Relaxed crystal structures

TaBSe (R-3m), relaxed in r2SCAN+D4:
{"group": "R-3m", "cell": {"a": 3.248, "c": 29.879}, "sites": [["Ta", "6c", 0, 0, 0.0516], ["B", "6c", 0, 0, 0.3338], ["Se", "6c", 0, 0, 0.2224]]}

HfTaSe (P4/nmm), relaxed in r2SCAN+D4:
{"group": "P4/nmm", "origin": 2, "cell": {"a": 3.412, "c": 10.404}, "sites": [["Ta", "2c", 0.25, 0.25, 0.2509], ["Hf", "2c", 0.25, 0.25, 0.9176], ["Se", "2c", 0.25, 0.25, 0.6381]]}
